Relaxed surfaces of Bi4Ge3O12 (I-43d)

Miller indices refer to the conventional cell with roughly a = 10.5 Å. A slab's termination, or an adsorbate's site, needn't be the most stable one. Unless it was free, the lattice is the bulk crystal's, which may come from another functional.

A (110) slab (16 Bi, 12 Ge and 48 O atoms), relaxed in r2SCAN+rVV10:
76
Lattice="9.0644 0 0 -3.0215 8.546 0 0 0 30.539" pbc="T T F"
O 4.151 6.225 7.552
Bi 3.286 8.178 8.343
O 7.472 1.376 8.43
O 6.948 5.949 8.717
Ge 5.224 5.908 8.875
Bi 2.545 3.348 9.235
O 0.011 7.801 9.446
O 0.965 2.009 9.673
O 4.756 7.418 9.732
Ge 8.293 2.032 9.82
O 4.662 4.505 9.805
O 7.654 3.637 10.169
Bi -0.798 5.807 10.308
O 5.525 0.02 10.45
O 3.711 2.067 10.421
Ge 3.772 0.284 10.601
O 1.779 4.569 10.766
O 7.983 1.246 11.386
Bi 5.58 3.508 11.51
O 6.545 5.545 11.876
Bi 4.095 7.847 11.879
O 3.085 0.019 12.19
Ge 2.28 4.858 12.439
Bi 0.999 1.491 12.749
O 3.96 4.438 12.721
O 2.082 6.564 12.713
O -2.821 8.029 13.053
O 6.009 0.615 13.315
Ge -2.259 6.417 13.413
O 1.31 3.872 13.515
O -0.578 6.271 13.829
Bi 0.952 7.884 14.047
O 6.131 3.29 14.129
O -0.502 1.962 14.264
Ge 6.828 1.708 14.412
O 2.168 0.996 14.535
O 5.845 5.962 14.793
Bi 0.029 4.283 15.261
Bi 4.562 4.283 15.278
O 1.313 5.962 15.746
O 6.701 0.996 16.004
Ge 2.295 1.708 16.127
O 4.03 1.962 16.275
O 1.599 3.29 16.41
Bi 5.484 7.884 16.492
O 3.954 6.271 16.71
O 5.842 3.872 17.024
Ge 2.273 6.417 17.126
O 1.476 0.615 17.224
O 1.711 8.029 17.486
Bi 5.531 1.491 17.79
O -0.573 4.438 17.818
O 6.614 6.564 17.826
Ge 6.813 4.858 18.1
O 7.617 0.019 18.349
O 2.013 5.545 18.663
Bi -0.437 7.847 18.66
Bi 1.048 3.508 19.029
O 3.45 1.246 19.153
O 6.311 4.569 19.773
Ge 8.304 0.284 19.938
O 0.993 0.02 20.089
O 8.244 2.067 20.118
Bi 3.734 5.807 20.231
O 3.122 3.637 20.37
Ge 3.761 2.032 20.719
O 0.129 4.505 20.734
O 0.224 7.418 20.807
O 5.497 2.009 20.866
O 4.543 7.801 21.093
Bi 7.077 3.348 21.304
Ge 0.692 5.908 21.664
O 2.416 5.949 21.822
O 2.94 1.376 22.109
Bi -1.246 8.178 22.196
O -0.381 6.225 22.987

A (210) slab (40 Bi, 30 Ge and 120 O atoms), relaxed in r2SCAN+rVV10 with the first 82 atoms held:
190
Lattice="10.4666 0 0 0 23.4041 0 0 0 27.7123" pbc="T T F"
Ge 2.617 0.585 11.516
Ge 3.925 9.362 11.516
Ge 2.617 18.138 11.516
Bi 9.583 19.118 11.531
Ge 6.542 21.064 11.516
Bi 9.583 23.009 11.501
O 7.449 19.567 11.594
O 3.356 22.417 11.745
O 6.537 5.824 11.845
Bi 8.733 14.027 11.911
O 3.92 17.071 11.997
Ge 5.233 4.681 12.101
O 9.163 6.54 12.203
Bi 6.117 1.185 12.291
O 4.833 8.117 12.351
O 0.401 13.964 12.359
O 0.74 8.416 12.511
O 7.11 10.357 12.461
O 4.494 14.271 12.502
O 8.251 1.505 12.612
Bi 1.733 3.906 12.701
Bi 6.967 7.796 12.671
O 6.546 16.712 12.713
O 1.313 18.394 12.659
O 3.017 10.197 12.76
O 1.877 1.345 12.911
O 5.973 3.286 12.861
O 9.727 20.835 12.869
O 10.066 3.585 13.021
O 5.634 21.142 13.012
Bi 0.883 10.517 13.081
O 3.93 5.162 13.168
Ge 0 7.021 13.271
O 9.153 18.036 13.375
O 1.303 5.878 13.527
Bi 3.5 21.079 13.461
O 8.59 12.689 13.627
O 2.216 15.539 13.777
Bi 4.35 15.988 13.841
Ge 9.158 2.34 13.856
Ge 7.85 11.117 13.856
Bi 4.35 12.097 13.871
O 2.216 12.546 13.935
Ge 1.308 14.042 13.856
Ge 7.85 16.968 13.856
O 8.59 15.396 14.085
O 1.303 22.206 14.186
Bi 3.5 7.006 14.251
O 9.153 10.049 14.337
Ge 0 21.064 14.441
O 3.93 22.923 14.544
Bi 0.883 17.568 14.631
O 10.066 1.096 14.691
O 5.634 6.942 14.7
O 1.877 3.336 14.802
O 9.727 7.25 14.843
O 5.973 1.395 14.852
Bi 1.733 0.775 15.011
O 6.546 11.373 14.999
O 3.017 17.888 14.952
Bi 6.967 20.289 15.041
O 8.251 3.175 15.101
O 1.313 9.691 15.054
O 4.494 13.813 15.21
O 0.74 19.669 15.201
O 7.11 17.728 15.251
Bi 6.117 3.496 15.421
O 0.401 14.121 15.353
O 4.833 19.968 15.362
O 9.163 21.545 15.509
Ge 5.233 0 15.611
O 3.92 11.014 15.715
Bi 8.733 14.057 15.802
O 6.537 22.261 15.867
O 3.356 5.668 15.968
O 7.449 8.518 16.118
Ge 2.617 4.096 16.197
Bi 9.583 5.076 16.212
Ge 6.542 7.021 16.197
Bi 9.583 8.967 16.182
Ge 2.617 9.947 16.197
Ge 3.925 18.723 16.197
O 10.372 20.075 7.369
Bi 8.667 5.159 7.512
O 0.235 5.133 7.758
O 8.464 7.341 7.815
O 6.568 2.03 7.885
O 0.827 22.756 7.907
Bi 1.259 18.452 8.076
O 5.62 7.173 8.487
Bi 0.478 1.323 8.555
O 7.509 16.726 8.61
Ge 0.226 21.251 8.579
O 2.566 5.939 8.784
O 8.957 3.317 8.947
O 10.036 10.152 8.851
O 10.032 17.86 8.967
Ge 7.774 2.017 9.111
O 2.021 3.109 9.078
Ge 1.325 4.727 9.067
Ge 7.273 7.294 9.093
Bi 4.65 2.623 9.189
O 1.066 12.82 9.257
O 1.568 20.247 9.319
Ge 9.023 16.482 9.382
O 7.764 5.568 9.461
O 9.005 0.796 9.583
O 9.911 15.015 9.709
Ge 0.027 11.564 9.803
Bi 3.547 21.223 9.848
Bi 4.143 6.665 9.921
O 3.668 13.667 9.946
O 2.163 17.58 9.93
Bi 0.624 8.616 10.015
O 5.63 21.147 10.045
O 9.674 21.487 10.001
Bi 1.671 14.523 10.302
O 6.179 15.197 10.298
O 1.321 0.455 10.351
O 6.558 2.237 10.426
O 2.863 8.437 10.366
Bi 6.931 10.934 10.403
O 4.533 4.304 10.519
O 7.399 8.293 10.52
O 4.906 10.31 10.493
Bi 6.377 17.25 10.516
O 0.485 4.954 10.634
O 1.113 10.493 10.799
O 9.158 12.082 10.823
O 3.993 1.478 10.904
Ge 5.092 14.002 10.888
O 8.523 17.034 11.021
Bi 8.801 4.655 11.183
O 6.328 12.75 11.229
O 3.422 19.781 11.375
O 7.471 22.588 11.6
O 7.471 5.497 16.112
O 3.422 8.304 16.337
Bi 8.801 0.026 16.529
O 6.328 15.335 16.484
O 8.523 11.051 16.692
O 3.993 3.203 16.809
Ge 5.092 14.083 16.825
O 9.158 16.003 16.889
O 1.113 17.592 16.913
O 0.485 23.131 17.078
O 4.533 0.376 17.193
Bi 6.377 10.835 17.197
O 4.906 17.775 17.219
O 7.399 19.792 17.192
O 6.558 2.443 17.286
Bi 6.931 17.151 17.309
O 2.863 19.648 17.346
O 1.321 4.226 17.362
O 6.179 12.888 17.415
Bi 1.671 13.562 17.41
O 9.674 6.598 17.711
O 5.63 6.938 17.667
Bi 0.624 19.469 17.697
O 2.163 10.505 17.782
O 3.668 14.417 17.766
Bi 4.143 21.42 17.791
Bi 3.547 6.862 17.864
Ge 0.027 16.521 17.909
O 9.911 13.07 18.003
O 9.005 3.884 18.13
Ge 9.023 11.603 18.331
O 7.764 22.517 18.251
O 1.568 7.838 18.393
Bi 4.65 2.058 18.523
O 1.066 15.265 18.455
O 2.021 1.572 18.634
Ge 7.774 2.664 18.601
Ge 7.273 20.791 18.62
Ge 1.325 23.358 18.645
O 10.032 10.225 18.745
O 8.957 1.364 18.765
O 10.036 17.933 18.861
O 2.566 22.146 18.929
Ge 0.226 6.834 19.134
O 7.509 11.359 19.102
Bi 0.478 3.358 19.158
O 5.62 20.912 19.225
Bi 1.259 9.633 19.636
O 6.568 2.651 19.827
O 0.827 5.329 19.806
O 8.464 20.744 19.897
O 0.235 22.952 19.954
Bi 8.667 22.926 20.201
O 10.372 8.01 20.343

A (321) slab (32 Bi, 24 Ge and 96 O atoms), relaxed in r2SCAN+rVV10 with the first 70 atoms held:
152
Lattice="9.0644 0 0 -3.0215 22.6105 0 0 0 27.6804" pbc="T T F"
O 3.121 18.465 11.449
O 4.632 14.009 11.641
Bi 1.001 19.915 11.593
O 1.417 22.455 11.603
O 1.417 8.177 11.696
O 5.949 8.974 11.849
O 6.6 5.845 11.904
Ge 2.266 6.662 11.925
O 3.97 7.071 11.909
O 6.6 11.898 11.943
O -0.094 2.211 12.058
O 6.143 19.14 12.244
O 5.949 21.924 12.216
O 0.557 15.365 12.276
O 0.1 18.114 12.431
O -0.562 9.922 12.457
Bi -0.51 13.476 12.501
O 5.089 16.619 12.517
Ge 6.798 10.296 12.624
O -0.562 20.923 12.733
O 4.438 2.476 12.825
O 2.067 11.062 12.908
Bi 3.041 0.808 12.974
Bi 7.573 0.808 12.974
Bi -0.51 4.572 12.992
Ge 5.288 14.939 12.974
Ge -2.266 20.592 12.974
O 6.991 14.748 13.336
Ge 0.755 16.756 13.323
O 1.61 5.973 13.396
Bi 5.533 6.985 13.428
Bi 4.022 18.29 13.428
O 2.067 19.962 13.495
O 6.991 3.214 13.676
O 2.459 16.799 13.73
O 4.632 5.051 13.884
Bi 1.001 9.438 13.9
Ge 5.288 3.432 14.023
O 6.143 10.39 14.246
O 7.653 5.934 14.438
Bi 4.022 11.84 14.39
O 4.438 14.38 14.4
O 4.438 0.102 14.493
O -0.094 0.898 14.646
O 0.557 3.823 14.74
O -2.465 20.38 14.702
Ge 2.266 21.197 14.722
O 3.97 21.606 14.706
O -0.094 16.746 14.856
O 0.1 11.065 15.041
O -0.094 13.849 15.013
O 3.578 7.29 15.073
O 3.121 10.039 15.228
O 2.459 1.847 15.255
Bi 2.511 5.401 15.299
O -0.954 8.544 15.315
Ge 0.755 2.221 15.421
O 2.459 12.848 15.53
O 4.438 17.011 15.622
O 5.089 2.987 15.706
Ge -0.755 6.864 15.771
Ge 0.755 12.517 15.771
Bi -1.491 15.343 15.771
Bi 3.041 15.343 15.771
Bi -0.51 19.108 15.789
O 0.948 6.673 16.133
Ge 3.777 8.681 16.121
Bi 7.044 10.215 16.225
O 1.61 20.508 16.194
Bi 5.533 21.52 16.225
O -2.04 18.423 7.27
Bi 2.154 20.542 7.548
O 0.536 19.346 7.817
Bi 6.006 16.769 7.875
O 6.805 14.074 8.108
O -1.887 21.073 8.188
Ge -1.142 19.531 8.328
Bi 0.77 5.247 8.932
O 3.462 19.607 8.884
O 1.531 21.937 8.897
O 0.741 14.661 9.027
Ge -0.988 14.705 9.08
O -1.39 16.433 9.108
O 2.937 16.714 9.11
O 5.859 4.773 9.387
O 5.994 7.649 9.536
O 0.647 0.753 9.601
O 5.05 2.025 9.734
O -0.021 3.567 9.681
O 5.406 17.784 9.692
O -0.674 6.458 9.819
Ge 3.651 18.126 9.817
Bi 5.78 21.532 9.875
Ge 5.271 0.344 10.135
Ge 6.627 6.086 10.138
O 1.343 10.413 10.079
O -1.102 19.172 10.085
Bi 5.643 12.829 10.251
O 6.972 0.089 10.366
O 2.161 5.75 10.422
Bi 4.42 8.681 10.404
Ge 0.742 2.201 10.53
Bi -0.082 8.989 10.488
Bi 2.131 15.15 10.527
O -1.541 14.011 10.655
O 2.409 2.59 10.842
Bi 4.33 3.612 10.785
O 4.009 11.084 10.77
O 1.747 13.029 11.022
Ge 2.321 11.412 11.192
Bi -1.928 17.547 11.242
O -2.099 17.683 16.235
O 5.168 11.933 16.329
O 5.494 8.832 16.399
Bi 3.934 1.308 16.81
O 4.674 19.554 16.809
Ge 5.333 17.944 16.856
O 0.068 2.337 17.032
O 7.517 6.18 17.141
O 4.541 14.701 17.158
O 3.188 5.837 17.343
O 0.041 15.291 17.275
O -1.554 20.214 17.29
O 1.956 0.37 17.37
O 7.07 13.565 17.433
O 3.594 22.234 17.43
Bi 6.665 3.803 17.453
O 0.572 12.435 17.507
O 2.846 8.59 17.595
Ge 5.353 13.159 17.59
O 0.496 18.184 17.591
O 3.002 3.04 17.853
O 2.553 16.281 17.942
Ge 0.822 16.635 18.242
O 5.601 2.023 18.32
Bi 1.73 6.964 18.384
O 5.316 17.148 18.431
Bi 2.506 20.543 18.39
Ge -0.998 21.479 18.365
Ge 3.578 4.534 18.561
O 5.3 4.734 18.699
Bi -0.356 13.804 18.844
Ge 6.623 0.699 18.916
O 0.635 21.376 18.893
Bi 0.927 1.638 18.955
O 4.907 13.283 19.244
Bi 4.17 15.574 19.171
O 7.939 1.722 19.399
O -2.249 22.078 19.423
O 2.51 5.317 19.702
O 0.436 15.797 19.714
O 3.039 22.039 19.932

A (100) slab (16 Bi, 12 Ge and 48 O atoms), relaxed in r2SCAN+rVV10 with the first 40 atoms held:
76
Lattice="10.4666 0 0 0 10.4666 0 0 0 28.3932" pbc="T T F"
Ge 2.617 6.542 11.58
Ge 7.85 9.158 11.58
O 6.537 1.877 11.981
O 3.93 3.356 11.981
O 3.92 7.449 12.32
O 6.546 8.251 12.32
Bi 6.117 6.117 12.463
Bi 4.35 9.583 12.463
Ge 5.233 2.617 12.888
O 1.877 5.634 12.883
O 8.251 5.973 12.893
O 2.216 9.727 12.893
O 8.59 10.066 12.883
Bi 8.733 1.733 13.313
Bi 1.733 3.5 13.313
O 0.401 1.303 13.457
O 10.066 3.93 13.457
O 4.494 1.313 13.796
O 5.973 3.92 13.796
Ge 1.308 0 14.197
Ge 9.158 5.233 14.197
O 5.973 6.546 14.597
O 4.494 9.153 14.597
O 10.066 6.537 14.936
O 0.401 9.163 14.936
Bi 1.733 6.967 15.08
Bi 8.733 8.733 15.08
O 8.59 0.401 15.51
O 2.216 0.74 15.5
O 8.251 4.494 15.5
O 1.877 4.833 15.51
Ge 5.233 7.85 15.505
Bi 4.35 0.883 15.93
Bi 6.117 4.35 15.93
O 6.546 2.216 16.073
O 3.92 3.017 16.073
O 3.93 7.11 16.413
O 6.537 8.59 16.413
Ge 7.85 1.308 16.813
Ge 2.617 3.925 16.813
Bi 0.705 1.379 7.506
O 2.671 1.409 8.041
O 5.252 0.195 8.226
O 0.188 3.104 8.588
Ge 3.716 0.28 9.013
O 0.152 0.664 9.382
Bi 6.46 1.366 9.744
O 2.795 9.544 9.824
Bi 3.232 3.485 9.978
Ge 10.454 2.309 10.182
O 4.331 1.399 10.318
O 3.377 5.54 10.375
O 6.818 9.981 10.428
O 1.296 7.367 10.837
O 9.177 8.425 10.762
Bi 0.723 9.321 10.99
O 9.053 2.178 11.131
O 1.41 2.929 11.058
O 1.414 7.411 17.262
O 9.056 8.162 17.335
Bi 9.744 4.088 17.403
O 9.171 2.134 17.556
O 1.29 3.191 17.631
O 7.089 0.306 18.018
O 3.648 4.748 17.965
O 6.136 6.633 18.076
Ge 0.012 7.542 18.211
Bi 7.235 8.719 18.415
O 7.672 4.31 18.569
Bi 4.006 6.599 18.649
O 10.314 5.897 19.012
Ge 6.75 5.513 19.38
O 10.279 8.337 19.805
O 5.215 5.428 20.168
O 7.796 6.642 20.352
Bi 9.761 6.613 20.887

A (100) slab (24 Bi, 18 Ge and 72 O atoms), relaxed in r2SCAN+rVV10 with the first 40 atoms held:
114
Lattice="10.4666 0 0 0 10.4666 0 0 0 33.6265" pbc="T T F"
Ge 1.308 0 14.197
Ge 9.158 5.233 14.197
O 5.973 6.546 14.597
O 4.494 9.153 14.597
O 10.066 6.537 14.936
O 0.401 9.163 14.936
Bi 1.733 6.967 15.08
Bi 8.733 8.733 15.08
O 8.59 0.401 15.51
O 2.216 0.74 15.5
O 8.251 4.494 15.5
O 1.877 4.833 15.51
Ge 5.233 7.85 15.505
Bi 4.35 0.883 15.93
Bi 6.117 4.35 15.93
O 6.546 2.216 16.073
O 3.92 3.017 16.073
O 3.93 7.11 16.413
O 6.537 8.59 16.413
Ge 7.85 1.308 16.813
Ge 2.617 3.925 16.813
O 1.303 7.11 17.214
O 9.163 8.59 17.214
O 9.153 2.216 17.553
O 1.313 3.017 17.553
Bi 0.883 0.883 17.697
Bi 9.583 4.35 17.697
O 7.11 0.401 18.117
O 3.017 0.74 18.126
O 7.449 4.494 18.126
O 3.356 4.833 18.117
Ge 0 7.85 18.122
Bi 3.5 6.967 18.546
Bi 6.967 8.733 18.546
O 5.634 6.537 18.69
O 4.833 9.163 18.69
O 9.727 6.546 19.029
O 0.74 9.153 19.029
Ge 3.925 0 19.43
Ge 6.542 5.233 19.43
Bi 0.596 1.478 7.587
O 2.567 1.449 8.11
O 5.058 0.101 8.277
O 0.21 3.235 8.66
Ge 3.527 0.255 9.066
O 0.048 0.796 9.475
Bi 6.298 1.25 9.733
O 2.558 9.471 9.743
Bi 3.229 3.526 10.054
Ge 10.458 2.451 10.257
O 3.148 5.6 10.271
O 4.198 1.286 10.419
O 6.643 9.879 10.501
O 9.136 8.459 10.635
Bi 0.677 9.371 11.049
O 1.438 2.974 11.144
O 9.029 2.432 11.173
O 1.16 7.388 11.187
Ge 7.851 9.14 11.542
Ge 2.577 6.515 11.626
O 6.48 1.915 11.914
O 4.012 3.581 12.018
O 3.946 7.391 12.327
Bi 6.195 6.107 12.532
O 6.673 8.226 12.516
Bi 4.403 9.505 12.474
O 8.627 10.152 12.776
Ge 5.221 2.621 12.88
O 8.245 5.862 12.881
O 2.248 9.703 12.926
O 1.996 5.55 12.991
Bi 8.693 1.797 13.241
O 0.387 1.278 13.42
Bi 1.753 3.496 13.494
O 10.142 3.883 13.629
O 4.447 1.33 13.782
O 5.972 3.917 13.81
O 0.786 1.33 19.844
O 9.728 3.917 19.816
O 5.558 3.883 19.997
Bi 3.48 3.496 20.133
O 4.847 1.278 20.207
Bi 7.007 1.797 20.385
O 3.238 5.55 20.636
Ge 0.013 2.621 20.746
O 7.455 5.862 20.746
O 2.985 9.703 20.701
O 7.073 10.152 20.85
Bi 9.505 6.107 21.094
O 9.027 8.226 21.111
Bi 0.83 9.505 21.152
O 1.287 7.391 21.299
O 1.222 3.581 21.608
O 9.22 1.915 21.713
Ge 2.656 6.515 22
Ge 7.849 9.14 22.085
O 4.073 7.388 22.439
O 6.671 2.432 22.453
O 3.796 2.974 22.482
Bi 4.556 9.371 22.578
O 6.564 8.459 22.991
O 9.057 9.879 23.125
O 1.035 1.286 23.208
Ge 5.242 2.451 23.37
O 2.085 5.6 23.355
Bi 2.005 3.526 23.573
Bi 9.402 1.25 23.894
O 2.675 9.471 23.883
O 5.185 0.796 24.151
Ge 1.706 0.255 24.561
O 5.024 3.235 24.966
O 0.175 0.101 25.35
O 2.666 1.449 25.517
Bi 4.638 1.478 26.039

A (411) slab (40 Bi, 30 Ge and 120 O atoms), relaxed in r2SCAN+rVV10 with the first 89 atoms held:
190
Lattice="14.8021 0 0 -7.401 15.7 0 0 0 28.5863" pbc="T T F"
O 7.806 1.235 11.44
Ge 4.626 2.617 11.503
O 2.496 8.205 11.488
O -0.638 12.721 11.516
O -5.791 14.278 11.468
O 12.553 4.005 11.569
O 10.696 1.987 11.705
Bi 0 8.733 11.827
O -3.062 13.938 11.946
Ge 0.925 12.211 12.12
Bi 9.852 7.272 12.212
O 5.311 8.396 12.164
Bi 3.701 9.867 12.228
Bi -1.249 15.122 12.212
O 4.744 1.084 12.344
O 1.205 10.49 12.296
Ge 9.251 1.308 12.428
O 13.758 1.536 12.504
O -1.452 6.729 12.532
O 4.905 3.844 12.722
O 8.039 8.36 12.749
O -1.61 9.917 12.702
O 6.996 12.574 12.673
Ge -4.626 13.956 12.737
O 2.249 15.344 12.802
O 4.106 13.326 12.939
Bi 7.401 4.372 13.061
O -4.339 9.577 13.179
Bi 12.351 2.911 13.446
O 2.09 4.035 13.398
Ge 6.476 7.85 13.353
Bi 8.65 10.761 13.446
Bi 3.701 5.505 13.461
O 6.196 6.129 13.53
O -4.744 12.423 13.577
Ge 5.551 12.647 13.662
O 1.044 12.875 13.737
O 8.853 2.368 13.766
O 9.011 5.556 13.935
O 0.405 8.213 13.907
O -0.638 3.999 13.983
Ge -2.775 9.594 13.97
O 5.152 10.982 14.036
O -4.905 15.183 13.955
O 3.295 8.964 14.172
Bi 0 0.011 14.294
O 11.74 5.216 14.413
Ge 0.925 3.489 14.587
O -2.09 15.374 14.631
Bi 3.701 1.144 14.695
Bi -1.249 6.4 14.679
Bi 2.451 14.25 14.679
O 1.205 1.768 14.763
O -2.657 8.062 14.811
Ge 1.85 8.286 14.895
O 6.357 8.514 14.971
O 5.949 13.707 14.999
O 6.996 3.852 15.14
O 13.192 1.195 15.169
Ge 10.176 5.233 15.204
O -2.496 10.822 15.189
O 0.638 15.338 15.216
O 2.249 6.621 15.269
O 4.106 4.603 15.406
Bi 0 11.35 15.528
O 10.463 0.855 15.646
Ge -0.925 14.828 15.82
Bi 8.65 2.039 15.913
Bi 4.95 9.889 15.913
O 9.491 11.013 15.865
Bi -3.701 12.483 15.928
O 10.058 3.7 16.044
O -1.205 13.107 15.997
Ge 5.551 3.925 16.129
O 1.044 4.153 16.204
O 1.452 9.346 16.233
Ge 12.027 0.872 16.437
O 9.897 6.461 16.422
O 6.763 10.977 16.45
O 1.61 12.534 16.402
O -6.996 15.191 16.374
O 5.152 2.26 16.503
O 3.295 0.242 16.639
Bi 7.401 6.989 16.761
O 4.339 12.194 16.88
Bi 2.451 5.528 17.146
O -2.09 6.652 17.098
Ge 8.326 10.467 17.054
Bi 6.152 13.378 17.146
O -1.893 10.669 7.276
O -2.434 14.275 7.423
Bi -3.304 12.213 7.6
O -1.073 8.127 8.13
Bi 0.039 6.415 8.202
O 3.709 11.96 8.192
O 9.532 5.888 8.429
O 8.891 9.038 8.435
Ge -0.914 9.875 8.489
Bi 10.634 7.622 8.611
O 0.746 10.384 8.58
Bi 1.603 12.333 8.555
O 0.338 14.272 8.61
O 6.635 11.349 8.798
Ge -1.371 14.273 8.812
O 1.716 7.281 8.914
O 6.727 5.956 8.997
Ge 4.943 11.202 9.143
O -2.055 12.655 9.307
O -4.337 11.338 9.389
Bi 7.261 1.803 9.477
Ge 8.243 5.355 9.514
O 12.726 1.735 9.714
O 8.54 3.592 9.715
O 4.534 9.602 9.719
O 4.391 6.749 9.761
Ge 9.327 10.054 9.791
Bi 6.067 7.91 9.927
Bi 11.236 3.169 10.038
O -1.67 15.558 10.012
O 5.648 2.88 10.129
O -0.481 5.593 10.095
O -1.54 9.944 10.118
Bi 2.472 0.214 10.295
O 0.615 1.198 10.287
O 11.492 6.168 10.29
Ge 2.776 6.992 10.28
O 10.286 8.673 10.513
Bi 7.238 12.742 10.496
O 5.013 12.324 10.612
O 2.048 12.618 10.772
Ge 13.766 0.893 10.862
O 2.935 2.536 10.9
O 5.961 14.898 10.914
Bi 3.828 14.114 11.043
O 2.393 5.439 11.06
O 8.457 6.053 11.134
O 8.365 10.796 11.069
Ge -1.887 5.748 11.174
Bi -2.497 11.558 11.19
Bi 1.232 3.764 11.368
O 8.654 8.763 17.003
Bi -3.673 8.192 17.079
O 4.789 14.949 17.078
O 5.959 5.032 17.409
O 3.211 7.702 17.408
Ge -5.582 15.395 17.438
O -0.804 15.341 17.492
O 5.909 8.344 17.627
O -0.569 10.894 17.582
O 12.353 2.025 17.682
O -3.497 11.41 17.748
Ge 2.774 12.46 17.718
O 0.618 6.515 17.848
O -5.014 13.743 17.83
Bi 0.021 2.694 17.96
O 9.354 1.737 18.205
O -1.24 4.309 18.441
Ge -0.998 6.036 18.368
Bi 4.86 1.314 18.533
Bi 1.78 9.128 18.5
O 2.363 13.99 18.493
O 4.123 3.423 18.586
O 9.84 4.58 18.643
Ge 4.53 7.891 18.624
Ge -1.958 10.865 18.628
O 8.601 11.197 18.617
O 1.269 0.748 18.664
O 2.18 11.198 18.715
O 7.836 6.511 18.882
O 10.508 7.455 18.945
Bi 0.274 13.969 18.907
O -2.384 9.222 19.006
O 6.652 2.353 19.173
Bi 10.845 2.921 19.337
O 1.403 3.639 19.306
Ge 9.432 6.064 19.435
O 3.764 9.225 19.412
Bi -4.591 12.357 19.397
O 4.504 6.427 19.511
Ge 8.192 1.6 19.588
Bi 5.642 4.692 19.695
O -2.256 12.059 19.855
Ge 2.954 3.183 20.004
O -1.472 6.614 19.954
O 0.4 15.65 20.056
O 3.4 1.524 20.294
O 9.185 2.454 20.713
Bi -3.064 7.7 20.676
O 3.838 4.252 21.043
O 10.141 6.188 21.036

A (310) slab (32 Bi, 24 Ge and 96 O atoms), relaxed in r2SCAN+rVV10 with the first 74 atoms held:
152
Lattice="10.4666 0 0 -5.2333 16.5492 0 0 0 29.0958" pbc="T T F"
O -1.313 9.677 11.436
O 7.11 1.947 11.618
O 1.303 13.921 11.649
O -0.401 16.263 11.825
O 0.74 0.032 11.941
O 3.017 1.83 11.936
O 3.93 14.681 11.902
Ge -2.617 8.688 12.063
Ge 0 12.826 12.063
Bi 0.883 2.192 12.208
O 2.216 7.263 12.188
Bi 4.35 7.716 12.187
Bi 1.733 15.99 12.187
O 8.59 4.42 12.442
Ge 1.308 5.792 12.477
O -1.877 7.165 12.512
Bi 0.883 9.392 12.746
Bi 4.35 3.869 12.767
O 2.216 4.322 12.767
Bi -3.5 12.143 12.767
Ge 7.85 2.896 12.891
Ge 5.233 15.308 12.891
O 3.017 9.754 13.018
O 0.74 11.552 13.013
O 4.833 11.871 13.129
O -1.303 13.453 13.052
O 7.11 9.638 13.337
O -3.93 14.213 13.306
O 9.153 1.907 13.518
O 4.494 5.757 13.85
O 0.401 6.082 13.948
Bi -1.733 15.432 13.863
O 6.546 3.311 13.986
Ge 3.925 10.757 14.132
O 1.313 1.654 14.278
O 0.401 15.432 14.317
Bi -1.733 6.082 14.401
O 4.494 15.757 14.415
O 3.92 3.058 14.746
O -3.356 11.876 14.927
O 6.537 7.301 14.959
O 4.833 9.643 15.135
O -1.303 8.061 15.212
O 3.017 11.76 15.246
O 0.74 9.962 15.251
Ge 2.617 2.069 15.373
Ge 5.233 6.206 15.373
O 7.449 0.643 15.497
Bi 9.583 1.096 15.497
Bi 6.967 9.371 15.497
Bi 0.883 12.122 15.518
O 3.356 0.545 15.822
O -1.877 14.349 15.752
Ge 1.308 15.722 15.787
Bi 6.117 2.772 16.056
Bi 1.733 5.523 16.077
Bi 4.35 13.798 16.077
O 2.216 14.251 16.077
Ge 0 8.688 16.201
Ge -2.617 12.826 16.201
O 8.251 3.135 16.328
O 5.973 4.933 16.323
O -0.401 5.251 16.439
O 3.93 6.833 16.362
O 1.877 3.018 16.647
O 1.303 7.593 16.616
O -1.313 11.837 16.828
Bi 3.5 8.812 17.173
O 4.494 15.687 17.16
O -3.92 13.24 17.296
O 0.401 16.011 17.258
Ge -1.308 4.137 17.442
O 5.634 8.812 17.626
O 1.313 11.583 17.588
Bi 3.239 12.433 7.406
O 2.931 14.709 7.38
O 5.266 12.108 7.812
O -0.39 1.41 8.021
O 0.806 4.336 8.076
O 2.787 10.343 8.177
O 4.096 4.97 8.327
O 0.202 14.589 8.391
O 1.872 7.584 8.637
O -2.986 13.757 8.644
O 6.184 6.888 8.653
Ge 0.077 2.928 8.774
Ge 1.92 14.802 8.784
Bi 5.798 8.919 8.997
Ge 6.436 12.409 9.071
Bi 2.209 5.53 9.255
Ge 2.404 9.105 9.317
O -3.078 10.92 9.315
O 2.559 13.146 9.34
Bi 0.703 0.045 9.388
Ge 5.355 5.519 9.383
Bi 6.968 2.194 9.509
Bi -0.845 10.412 9.551
O -2.281 16.485 9.68
O 1.246 2.05 9.847
O 4.905 1.969 9.833
O 9.167 3.416 9.787
Bi -1.341 14.462 9.791
O 6.602 4.361 9.871
O 2.078 16.137 9.93
O 3.965 8.802 10.195
O 1.208 9.753 10.473
O -0.631 12.245 10.491
Bi 8.727 5.406 10.594
O 5.559 12.743 10.562
Ge 3.956 0.922 10.815
O 4.49 5.961 10.891
O 6.589 8.402 10.879
O 0.385 5.505 11.008
Bi 3.508 12.665 11.352
O -0.893 8.803 17.713
O 4.078 12.493 17.716
Bi -1.849 16.018 17.906
O 1.166 0.776 18.216
O 3.887 1.527 18.208
O 1.785 5.396 18.224
O 8.2 5.413 18.268
O -0.405 3.194 18.522
O 5.751 3.442 18.57
Ge 2.639 12.164 18.647
Bi 5.73 5.497 18.702
Ge 5.123 16.185 18.749
Bi 1.776 2.719 18.861
O -1.977 13.157 18.936
Bi -1.098 7.082 19.048
O 3.491 7.779 19.006
Bi -0.88 11.279 18.966
O -3.076 10.612 19.072
Ge 6.45 9.172 19.206
O 2.972 10.473 19.232
Bi 1.662 15.778 19.404
Ge 2.582 6.272 19.528
O 7.471 7.746 19.532
O -4.229 15.068 19.456
O 8.944 0.115 19.598
Ge 4.88 2.144 19.594
Bi -4.086 12.992 19.615
O 2.323 13.482 19.663
O 3.982 5.326 19.922
O -0.68 15.347 19.946
O 6.243 1.176 19.996
O 5.333 9.232 20.542
Ge -1.308 13.808 20.539
O 3.588 2.617 20.588
O 1.585 7.155 20.611
O -0.216 12.457 20.719
Bi 3.256 9.095 20.76
O -2.832 13.626 21.342
